Relaxed structures: F-43m AlSb(111)B on R-3m KErTe2(0001)

4 cells of AlSb(111)B on 4 of KErTe2(0001), with [1-10] along [1-210]; the film is strained by +1.6% and +1.6% in the plane and −0.8% along its normal. The learned potential PET-MAD placed the film on the substrate, for up to three pairs of terminations. DFT then relaxed up to 6 Å on each side of the interface, with the rest of the substrate held and the rest of the film rigid, and the same atoms of each slab alone.

The interface (28 Al, 12 Er, 12 K, 28 Sb and 24 Te atoms), relaxed in r2SCAN+rVV10:
104
Lattice="-8.857 0 0 4.4285 -7.6704 0 0 0 60.48" pbc="T T F"
K -2.227 -3.847 6.515
K -4.441 -0.012 6.515
Te -4.461 -5.135 8.516
Te 0.036 -5.095 8.517
Te -6.676 -1.3 8.516
Te -2.178 -1.26 8.517
Er -2.231 -6.404 10.246
Er -4.446 -2.569 10.246
Er 2.228 -6.388 10.263
Er 0.013 -2.553 10.263
Te -2.214 -3.835 11.983
Te 2.214 -3.835 11.983
Te -4.428 0 11.983
Te 0 0 11.983
K -4.428 -5.114 14.337
K 0 -5.114 14.337
K -6.643 -1.278 14.337
K -2.214 -1.278 14.337
Te -2.214 -6.392 16.691
Te 2.214 -6.392 16.691
Te -4.428 -2.557 16.691
Te 0 -2.557 16.691
Er -2.214 -3.835 18.39
Er 2.214 -3.835 18.39
Er -4.428 0 18.39
Er 0 0 18.39
Te -4.428 -5.114 20.09
Te 0 -5.114 20.09
Te -6.643 -1.278 20.09
Te -2.214 -1.278 20.09
K -2.214 -6.392 22.444
K 2.214 -6.392 22.444
K -4.428 -2.557 22.444
K 0 -2.557 22.444
Te -2.214 -3.835 24.798
Te 2.214 -3.835 24.798
Te -4.428 0 24.798
Te 0 0 24.798
Er -6.622 -1.265 26.446
Er 0.02 -5.175 26.515
Er -4.443 -5.121 26.494
Er -2.26 -1.227 26.517
Te -2.232 -6.455 28.117
Te -4.497 -2.536 28.119
Te 2.246 -6.371 28.181
Te 0.035 -2.532 28.355
K -2.511 -4.003 30.183
K 0.032 -7.648 30.332
Al 0.281 -2.396 31.032
Sb -4.523 -5.145 32.414
Sb 0.036 -4.902 32.593
Sb -2.017 -1.351 32.602
Sb -6.695 -1.288 32.698
Al -2.331 -6.243 33.443
Al -4.375 -2.702 33.447
Al 2.265 -6.364 33.465
Al 0.043 -2.533 33.878
Sb -2.164 -6.379 36.152
Sb 2.231 -6.388 36.168
Sb -4.388 -2.529 36.155
Sb 0.038 -2.542 36.447
Al -4.39 -7.657 37.08
Al 0.038 -7.657 37.08
Al -6.605 -3.822 37.08
Al -2.176 -3.822 37.08
Sb -4.391 -7.657 39.753
Sb 0.038 -7.657 39.753
Sb -6.605 -3.821 39.753
Sb -2.176 -3.821 39.753
Al -4.391 -5.1 40.61
Al 0.038 -5.1 40.61
Al -6.605 -1.265 40.61
Al -2.176 -1.265 40.61
Sb -4.391 -5.1 43.283
Sb 0.038 -5.1 43.283
Sb -6.605 -1.265 43.283
Sb -2.176 -1.265 43.283
Al -2.176 -6.378 44.141
Al 2.252 -6.378 44.141
Al -4.391 -2.543 44.141
Al 0.038 -2.543 44.141
Sb -2.176 -6.378 46.814
Sb 2.252 -6.378 46.814
Sb -4.39 -2.543 46.814
Sb 0.038 -2.543 46.814
Al -4.39 -7.657 47.672
Al 0.038 -7.657 47.672
Al -6.605 -3.822 47.672
Al -2.176 -3.822 47.672
Sb -4.395 -7.644 50.331
Sb 0.06 -7.645 50.33
Sb -6.598 -3.834 50.331
Sb -2.168 -3.816 50.346
Al -6.597 -1.261 51.113
Al -4.381 -5.094 51.257
Al 0.042 -5.096 51.257
Al -2.167 -1.263 51.257
Sb -6.603 -1.273 53.822
Al -2.172 -6.199 53.906
Sb -4.617 -5.239 53.945
Sb 0.281 -5.245 53.947
Al -0.125 -2.65 53.904
Al -4.226 -2.643 53.91
Sb -2.171 -1 53.946

The strained slab of F-43m AlSb(111)B alone (28 Al and 28 Sb atoms), relaxed in r2SCAN+rVV10:
56
Lattice="-8.857 0 0 4.4285 -7.6704 0 0 0 35.84" pbc="T T F"
Al -6.642 -3.808 6.666
Sb -2.203 -1.262 7.497
Sb -4.538 -5.027 7.835
Sb 0.116 -5.033 7.833
Sb -6.632 -1.38 7.835
Al -2.209 -6.368 8.36
Al 2.222 -6.549 8.738
Al -4.269 -2.45 8.739
Al -0.137 -2.452 8.741
Sb -2.2 -6.38 11.142
Sb 2.231 -6.39 11.378
Sb -4.405 -2.543 11.379
Sb 0.011 -2.543 11.382
Al -4.409 -7.662 12.169
Al 0.019 -7.662 12.169
Al -6.624 -3.827 12.169
Al -2.195 -3.827 12.169
Sb -4.409 -7.662 14.842
Sb 0.019 -7.662 14.842
Sb -6.624 -3.827 14.842
Sb -2.195 -3.827 14.842
Al -4.409 -5.106 15.7
Al 0.019 -5.106 15.7
Al -6.624 -1.27 15.7
Al -2.195 -1.27 15.7
Sb -4.409 -5.106 18.373
Sb 0.019 -5.106 18.373
Sb -6.624 -1.27 18.373
Sb -2.195 -1.27 18.373
Al -2.195 -6.384 19.23
Al 2.233 -6.384 19.23
Al -4.409 -2.549 19.23
Al 0.019 -2.549 19.23
Sb -2.195 -6.384 21.904
Sb 2.233 -6.384 21.904
Sb -4.409 -2.549 21.904
Sb 0.019 -2.549 21.904
Al -4.409 -7.662 22.761
Al 0.019 -7.662 22.761
Al -6.624 -3.827 22.761
Al -2.195 -3.827 22.761
Sb 0.041 -7.651 25.42
Sb -4.414 -7.649 25.42
Sb -6.617 -3.839 25.42
Sb -2.187 -3.822 25.435
Al -6.616 -1.267 26.202
Al -4.4 -5.099 26.346
Al 0.023 -5.101 26.347
Al -2.186 -1.269 26.346
Sb -6.621 -1.278 28.911
Al -2.191 -6.204 28.995
Sb 0.262 -5.251 29.036
Sb -4.636 -5.245 29.035
Al -0.144 -2.656 28.994
Al -4.245 -2.649 28.999
Sb -2.19 -1.006 29.036

The interface (28 Al, 12 Er, 12 K, 28 Sb and 24 Te atoms), relaxed in r2SCAN+rVV10:
104
Lattice="-8.857 0 0 4.4285 -7.6704 0 0 0 64.8" pbc="T T F"
K -2.227 -3.847 6.8
K -4.441 -0.012 6.8
Te -4.461 -5.135 8.8
Te 0.036 -5.095 8.801
Te -6.676 -1.3 8.8
Te -2.178 -1.26 8.801
Er -2.231 -6.404 10.531
Er 2.228 -6.388 10.548
Er -4.446 -2.569 10.531
Er 0.013 -2.553 10.548
Te -2.214 -3.835 12.267
Te 2.214 -3.835 12.267
Te -4.428 0 12.267
Te 0 0 12.267
K -4.428 -5.114 14.621
K 0 -5.114 14.621
K -6.643 -1.278 14.621
K -2.214 -1.278 14.621
Te -2.214 -6.392 16.975
Te 2.214 -6.392 16.975
Te -4.428 -2.557 16.975
Te 0 -2.557 16.975
Er -2.214 -3.835 18.674
Er 2.214 -3.835 18.674
Er -4.428 0 18.674
Er 0 0 18.674
Te -4.428 -5.114 20.374
Te 0 -5.114 20.374
Te -6.643 -1.278 20.374
Te -2.214 -1.278 20.374
K -2.214 -6.392 22.728
K 2.214 -6.392 22.728
K -4.428 -2.557 22.728
K 0 -2.557 22.728
Te -2.214 -3.835 25.082
Te 2.214 -3.835 25.082
Te -4.428 0 25.082
Te 0 0 25.082
Er -4.454 -5.122 26.812
Er 0.005 -5.104 26.822
Er -6.663 -1.283 26.809
Er -2.208 -1.269 26.822
Te -2.249 -6.394 28.479
Te 2.208 -6.381 28.499
Te -4.459 -2.567 28.479
Te 0.003 -2.541 28.487
K -2.21 -3.831 30.771
K -4.49 -0.034 30.75
Sb -4.52 -5.234 33.36
Sb 0.068 -5.214 33.391
Sb -2.23 -1.241 33.405
Al 2.212 -6.442 34.528
Al -2.245 -5.661 34.641
Al -3.752 -3.045 34.642
Al -0.725 -3.024 34.632
Sb -2.257 -6.48 37.176
Sb 2.175 -6.464 37.186
Sb -4.494 -2.619 37.167
Sb -0.041 -2.627 37.174
Al -2.27 -3.909 38.031
Al 2.169 -3.924 38.02
Al -4.457 -0.066 38.019
Al -0.053 -0.068 38.019
Sb -2.247 -3.916 40.7
Sb 2.181 -3.916 40.7
Sb -4.461 -0.081 40.7
Sb -0.033 -0.081 40.7
Al -4.461 -5.195 41.557
Al -0.033 -5.195 41.557
Al -6.676 -1.359 41.557
Al -2.247 -1.359 41.557
Sb -4.461 -5.194 44.23
Sb -0.033 -5.194 44.23
Sb -6.676 -1.359 44.23
Sb -2.247 -1.359 44.23
Al -2.247 -6.473 45.088
Al 2.181 -6.473 45.088
Al -4.461 -2.638 45.088
Al -0.033 -2.638 45.088
Sb -2.247 -6.473 47.761
Sb 2.181 -6.473 47.761
Sb -4.461 -2.638 47.761
Sb -0.033 -2.638 47.761
Al -2.247 -3.916 48.618
Al 2.181 -3.916 48.618
Al -4.461 -0.081 48.618
Al -0.033 -0.081 48.618
Sb -2.247 -3.916 51.292
Sb 2.181 -3.916 51.292
Sb -4.461 -0.081 51.292
Sb -0.033 -0.081 51.292
Al -6.682 -1.363 51.899
Al -0.042 -5.192 52.138
Al -2.248 -1.369 52.137
Al -4.434 -5.18 52.327
Sb -6.764 -1.421 54.483
Sb -0.078 -5.315 54.857
Sb -2.378 -1.344 54.855
Al -0.118 -2.687 54.96
Al 2.327 -6.396 55.193
Sb -4.249 -5.081 55.186
Al -2.07 -6.899 55.965
Al -4.739 -2.309 55.959
Sb -5.35 -0.618 57.942

The strained slab of F-43m AlSb(111)B alone (28 Al and 28 Sb atoms), relaxed in r2SCAN+rVV10:
56
Lattice="-8.857 0 0 4.4285 -7.6704 0 0 0 38.4" pbc="T T F"
Sb -4.542 -5.243 6.939
Sb 0.035 -5.247 6.938
Sb -2.26 -1.285 6.942
Al 2.178 -6.483 8.105
Al -2.254 -5.779 8.129
Al -3.849 -3.006 8.133
Al -0.652 -2.999 8.129
Sb -2.246 -6.522 10.698
Sb -4.492 -2.636 10.701
Sb -0.003 -2.636 10.698
Sb 2.182 -6.489 10.755
Al -2.246 -3.933 11.547
Al 2.182 -3.95 11.566
Al -4.445 -0.089 11.566
Al -0.045 -0.089 11.566
Sb -2.236 -3.944 14.24
Sb 2.193 -3.944 14.24
Sb -4.45 -0.109 14.24
Sb -0.021 -0.109 14.24
Al -4.45 -5.223 15.098
Al -0.021 -5.223 15.098
Al -6.664 -1.388 15.098
Al -2.236 -1.388 15.098
Sb -4.45 -5.223 17.771
Sb -0.021 -5.223 17.771
Sb -6.664 -1.387 17.771
Sb -2.236 -1.387 17.771
Al -2.236 -6.501 18.628
Al 2.193 -6.501 18.628
Al -4.45 -2.666 18.628
Al -0.021 -2.666 18.628
Sb -2.236 -6.501 21.302
Sb 2.193 -6.501 21.302
Sb -4.45 -2.666 21.302
Sb -0.021 -2.666 21.302
Al -2.236 -3.944 22.159
Al 2.193 -3.944 22.159
Al -4.45 -0.109 22.159
Al -0.021 -0.109 22.159
Sb -2.236 -3.944 24.832
Sb 2.193 -3.944 24.832
Sb -4.45 -0.109 24.832
Sb -0.021 -0.109 24.832
Al -6.67 -1.391 25.439
Al -0.031 -5.221 25.678
Al -2.237 -1.397 25.678
Al -4.422 -5.208 25.868
Sb -6.753 -1.449 28.024
Sb -0.066 -5.343 28.398
Sb -2.367 -1.372 28.396
Al -0.107 -2.715 28.5
Al 2.338 -6.424 28.733
Sb -4.237 -5.109 28.727
Al -2.058 -6.927 29.505
Al -4.727 -2.337 29.5
Sb -5.338 -0.646 31.482
